Relaxed structures: As3Se4

In As3Se4, a fraction x of the Se atoms was replaced by Te. Every composition used one cell of 14 atoms with 8 of these sites, and the atoms and the lattice relaxed.

As3Se4 (C2/m), relaxed in r2SCAN+D3(BJ) (doubtful: a reported test of magnetic order or of stability may not show what is said of it):
{"group": "C2/m", "cell": {"a": 7.22, "b": 3.675, "c": 12.691, "beta": 101.92}, "sites": [["As", "2a", 0, 0, 0], ["As", "4i", 0.0079, 0.5, 0.7305], ["Se", "4i", 0.1532, 0, 0.382], ["Se", "4i", 0.2057, 0.5, 0.1259]]}

As3Se4 (C2/m), relaxed in rVV10 (doubtful: a reported test of magnetic order or of stability may not show what is said of it):
{"group": "C2/m", "cell": {"a": 7.322, "b": 3.802, "c": 12.703, "beta": 102.04}, "sites": [["As", "2a", 0, 0, 0], ["As", "4i", 0.0132, 0.5, 0.7229], ["Se", "4i", 0.1543, 0, 0.3901], ["Se", "4i", 0.2062, 0.5, 0.1281]]}

As3Te4 (C2/m), relaxed in r2SCAN+D3(BJ) (doubtful: a reported test of magnetic order or of stability may not show what is said of it):
{"group": "C2/m", "cell": {"a": 7.44, "b": 4.002, "c": 13.5, "beta": 103.37}, "sites": [["As", "2a", 0, 0, 0], ["As", "4i", 0.0161, 0.5, 0.7302], ["Te", "4i", 0.1646, 0, 0.3869], ["Te", "4i", 0.215, 0.5, 0.1282]]}

As3Te4 (C2/m), relaxed in rVV10 (doubtful: a reported test of magnetic order or of stability may not show what is said of it):
{"group": "C2/m", "cell": {"a": 7.556, "b": 4.175, "c": 13.279, "beta": 101.91}, "sites": [["As", "2a", 0, 0, 0], ["As", "4i", 0.0428, 0.5, 0.7212], ["Te", "4i", 0.1417, 0, 0.3966], ["Te", "4i", 0.2081, 0.5, 0.1312]]}
